Relaxed surfaces of FeAlCu2Te4 (P-4m2)

Miller indices refer to the conventional cell with roughly a = 4.2 Å, c = 11.9 Å. A slab's termination, or an adsorbate's site, needn't be the most stable one. Unless it was free, the lattice is the bulk crystal's, which may come from another functional.

A (001) slab (2 Al, 4 Cu, 2 Fe and 8 Te atoms), relaxed in r2SCAN+rVV10 with the first 6 atoms held:
16
Lattice="5.9627 0 0 0 5.9627 0 0 0 26.1597" pbc="T T F"
Te 4.472 1.491 11.535
Te 1.491 4.472 11.535
Cu 2.981 0 12.976
Cu 0 2.981 12.976
Te 1.491 1.491 14.416
Te 4.472 4.472 14.416
Te 1.53 1.451 8.529
Te 4.432 4.512 8.529
Cu 0 2.981 9.896
Fe 0 0 9.979
Fe 2.981 2.981 9.98
Al 0 0 16.072
Al 2.981 2.981 16.072
Cu 0 2.981 16.288
Te 4.418 1.437 17.64
Te 1.545 4.526 17.64

A (114) slab (10 Al, 20 Cu, 10 Fe and 40 Te atoms), relaxed in r2SCAN+rVV10:
80
Lattice="5.9627 0 0 0 33.6938 0 0 0 22.8245" pbc="T T F"
Te 1.402 6.532 6.872
Te 1.402 23.379 6.872
Te 1.297 14.672 7.005
Te 1.297 31.519 7.005
Te 1.569 2.21 7.122
Te 1.569 19.057 7.122
Te 1.348 10.658 7.265
Te 1.348 27.505 7.265
Cu 0.488 0.032 7.817
Cu 0.488 16.878 7.817
Al 0.575 4.461 8.033
Al 0.575 21.308 8.033
Cu 0.479 8.475 8.203
Cu 0.479 25.322 8.203
Fe 0.883 12.777 8.684
Fe 0.883 29.624 8.684
Cu 2.579 6.229 9.116
Cu 2.705 14.681 9.119
Cu 2.579 23.076 9.116
Cu 2.705 31.528 9.119
Te 4.292 12.621 9.185
Te 4.365 16.698 9.227
Te 4.292 29.468 9.185
Te 4.365 33.545 9.227
Al 2.992 2.079 9.294
Fe 2.829 10.511 9.298
Al 2.992 18.926 9.294
Fe 2.829 27.358 9.298
Te 4.209 8.344 9.354
Te 4.209 25.191 9.354
Te 4.359 4.336 9.496
Te 4.359 21.183 9.496
Cu 5.836 12.6 11.203
Cu 5.836 29.447 11.203
Te 1.345 6.313 11.382
Fe 5.755 8.405 11.412
Te 1.345 10.497 11.443
Te 1.416 14.671 11.363
Al 5.83 16.829 11.412
Te 1.345 23.16 11.382
Fe 5.755 25.252 11.412
Te 1.345 27.344 11.443
Te 1.416 31.518 11.363
Al 5.83 33.676 11.412
Te 1.416 2.14 11.461
Te 1.416 18.987 11.461
Cu 5.836 4.211 11.621
Cu 5.836 21.058 11.621
Te 4.359 12.474 13.328
Te 4.359 29.321 13.328
Fe 2.829 6.3 13.527
Te 4.209 8.466 13.47
Al 2.992 14.732 13.53
Fe 2.829 23.146 13.527
Te 4.209 25.313 13.47
Al 2.992 31.579 13.53
Te 4.365 0.113 13.598
Te 4.292 4.19 13.64
Te 4.365 16.96 13.598
Te 4.292 21.036 13.64
Cu 2.705 2.13 13.705
Cu 2.579 10.582 13.709
Cu 2.705 18.976 13.705
Cu 2.579 27.429 13.709
Fe 0.883 4.034 14.14
Fe 0.883 20.881 14.14
Cu 0.479 8.335 14.622
Cu 0.479 25.182 14.622
Al 0.575 12.35 14.792
Al 0.575 29.197 14.792
Cu 0.488 16.779 15.008
Cu 0.488 33.626 15.008
Te 1.348 6.153 15.559
Te 1.348 23 15.559
Te 1.569 14.601 15.702
Te 1.569 31.448 15.702
Te 1.297 2.139 15.819
Te 1.297 18.986 15.819
Te 1.402 10.279 15.953
Te 1.402 27.126 15.953

A (001) slab (2 Al, 4 Cu, 2 Fe and 8 Te atoms), relaxed in r2SCAN+rVV10 with the first 8 atoms held:
16
Lattice="5.9627 0 0 0 5.9627 0 0 0 24.7198" pbc="T T F"
Fe 0 0 10.053
Fe 2.981 2.981 10.053
Te 4.472 1.491 11.535
Te 1.491 4.472 11.535
Cu 2.981 0 12.976
Cu 0 2.981 12.976
Te 1.491 1.491 14.416
Te 4.472 4.472 14.416
Cu 2.981 0 7.411
Cu 0 2.981 7.411
Te 1.491 1.491 8.486
Te 4.472 4.472 8.486
Al 0 0 16.062
Al 2.981 2.981 16.063
Te 4.472 1.491 17.614
Te 1.491 4.472 17.614

A (100) slab (6 Al, 12 Cu, 6 Fe and 24 Te atoms), relaxed in r2SCAN+rVV10 with the first 24 atoms held:
48
Lattice="8.4325 0 0 -4.2163 11.8997 0 0 0 26.9088" pbc="T T F"
Fe 0 0 11.346
Fe 4.216 0 11.346
Te 2.108 1.483 11.346
Te 6.324 1.483 11.346
Al 0 5.95 11.346
Al 4.216 5.95 11.346
Te -2.108 7.537 11.346
Te 2.108 7.537 11.346
Cu 2.108 2.923 13.454
Cu 6.324 2.923 13.454
Te 0 4.363 13.454
Te 4.216 4.363 13.454
Cu -2.108 8.977 13.454
Cu 2.108 8.977 13.454
Te 0 10.417 13.454
Te 4.216 10.417 13.454
Fe 0 0 15.563
Fe 4.216 0 15.563
Te 2.108 1.483 15.563
Te 6.324 1.483 15.563
Al 0 5.95 15.563
Al 4.216 5.95 15.563
Te -2.108 7.537 15.563
Te 2.108 7.537 15.563
Te 2.108 1.393 7.219
Te 6.324 1.393 7.219
Fe 0 1.393 8.764
Fe 4.216 1.393 8.764
Cu 2.108 3.008 9.211
Cu 6.324 3.008 9.211
Te 0 4.482 9.167
Te 4.216 4.482 9.167
Te 0 10.602 9.184
Te 4.216 10.602 9.184
Cu -2.108 10.267 10.658
Cu 2.108 10.267 10.658
Cu 2.108 3.616 16.95
Cu 6.324 3.616 16.95
Te 0 10.367 17.646
Te 4.216 10.367 17.646
Te 0 4.728 17.844
Te 4.216 4.728 17.844
Cu -2.108 8.818 17.819
Cu 2.108 8.818 17.819
Al 0 7.427 18.644
Al 4.216 7.427 18.644
Te -2.108 7.67 20.195
Te 2.108 7.67 20.195

A (101) slab (6 Al, 12 Cu, 6 Fe and 24 Te atoms, net moment 0.2 μB), relaxed in r2SCAN+rVV10 with the first 20 atoms held:
48
Lattice="8.4325 0 0 0 12.6246 0 0 0 25.7364" pbc="T T F"
Te 2.108 4.288 10.658
Te 6.324 4.288 10.658
Cu 2.108 11.859 11.104
Cu 6.324 11.859 11.104
Te 0 0.592 11.585
Te 4.216 0.592 11.585
Fe 0 8.4 12.115
Fe 4.216 8.4 12.115
Te 2.108 9.798 12.61
Te 6.324 9.798 12.61
Cu 2.108 4.941 13.126
Cu 6.324 4.941 13.126
Te 0 6.299 13.607
Te 4.216 6.299 13.607
Al 0 1.384 14.102
Al 4.216 1.384 14.102
Te 2.108 2.88 14.632
Te 6.324 2.88 14.632
Cu 2.108 10.451 15.078
Cu 6.324 10.451 15.078
Te 4.216 2.039 7.581
Te 0 2.063 7.576
Cu 2.101 0.811 8.126
Cu 6.332 0.811 8.126
Te 2.109 10.984 8.637
Te 6.324 10.984 8.637
Te 0 7.766 9.67
Te 4.216 7.767 9.667
Al 0 2.806 10.015
Al 4.216 2.807 10.014
Fe 0 10.386 10.105
Fe 4.216 10.391 10.137
Cu 2.111 7.008 11.01
Cu 6.322 7.008 11.01
Te 0 11.968 15.699
Te 4.216 11.968 15.699
Fe 0 6.887 16.165
Fe 4.216 6.886 16.164
Te 2.108 8.318 16.537
Te 6.324 8.318 16.537
Cu 2.108 3.175 17.219
Cu 6.325 3.175 17.219
Al 0 1.428 17.493
Al 4.216 1.428 17.493
Te 0 4.702 17.528
Te 4.216 4.701 17.527
Te 2.108 1.298 19.045
Te 6.324 1.298 19.045

A (100) slab (12 Al, 24 Cu, 12 Fe and 48 Te atoms), relaxed in r2SCAN+rVV10:
96
Lattice="8.4325 0 0 0 23.7995 0 0 0 26.9088" pbc="T T F"
Te 0 3.889 7.123
Te 4.216 3.883 7.126
Te 0 10.236 7.195
Te 4.216 10.239 7.188
Cu 2.108 11.413 7.751
Cu 6.324 11.413 7.751
Cu 2.106 2.912 8.082
Cu 6.327 2.912 8.082
Al 0 5.617 9.03
Al 4.216 5.616 9.03
Te 2.108 7.21 9.007
Te 6.324 7.21 9.007
Te 2.108 19.571 8.996
Te 6.325 19.571 8.996
Fe 0 12.001 9.095
Fe 4.216 12 9.092
Te 2.108 13.572 9.103
Te 6.325 13.572 9.103
Te 2.109 0.768 9.397
Te 6.324 0.768 9.397
Al 0 18.863 10.392
Al 4.216 18.864 10.393
Fe 0 0.79 10.99
Fe 4.216 0.796 10.999
Cu 2.108 8.794 11.021
Cu 6.325 8.794 11.021
Te 0 10.273 11.101
Te 4.216 10.272 11.1
Te 0 4.015 11.249
Te 4.216 4.014 11.248
Cu 2.108 2.496 11.317
Cu 6.325 2.496 11.317
Cu 2.108 14.912 11.307
Cu 6.324 14.912 11.307
Te 0 16.391 11.341
Te 4.216 16.393 11.342
Cu 2.109 20.46 11.44
Cu 6.324 20.46 11.44
Te 0 22.044 11.713
Te 4.216 22.043 11.714
Te 2.109 7.329 13.188
Te 6.323 7.329 13.188
Fe 0 11.706 13.19
Fe 4.216 11.703 13.187
Al 0 5.696 13.253
Al 4.216 5.693 13.253
Te 2.109 13.229 13.252
Te 6.323 13.229 13.252
Te 2.107 1.329 13.657
Te 6.326 1.329 13.657
Al 0 17.593 13.656
Al 4.216 17.595 13.656
Te 2.107 19.229 13.72
Te 6.325 19.229 13.72
Fe 0 23.603 13.721
Fe 4.216 23.606 13.719
Te 0 10.143 15.195
Te 4.216 10.144 15.196
Cu 2.108 8.56 15.468
Cu 6.325 8.56 15.468
Cu 2.108 3.012 15.602
Cu 6.325 3.012 15.602
Te 0 4.493 15.567
Te 4.216 4.491 15.568
Cu 2.108 14.396 15.592
Cu 6.324 14.396 15.592
Te 0 15.914 15.661
Te 4.216 15.915 15.66
Te 0 22.172 15.809
Te 4.216 22.173 15.808
Fe 0 12.696 15.91
Fe 4.216 12.69 15.919
Cu 2.109 20.694 15.888
Cu 6.324 20.694 15.888
Al 0 6.965 16.516
Al 4.216 6.963 16.516
Te 2.107 12.667 17.512
Te 6.325 12.667 17.512
Fe 0 0.1 17.816
Fe 4.216 0.101 17.814
Te 2.108 1.672 17.805
Te 6.324 1.672 17.805
Te 2.108 7.671 17.913
Te 6.324 7.671 17.913
Al 0 17.516 17.879
Al 4.216 17.517 17.878
Te 2.108 19.11 17.902
Te 6.325 19.11 17.902
Cu 2.11 14.812 18.827
Cu 6.322 14.812 18.827
Cu 2.108 23.313 19.158
Cu 6.324 23.313 19.158
Te 0 22.139 19.72
Te 4.216 22.136 19.714
Te 0 15.783 19.783
Te 4.216 15.789 19.786
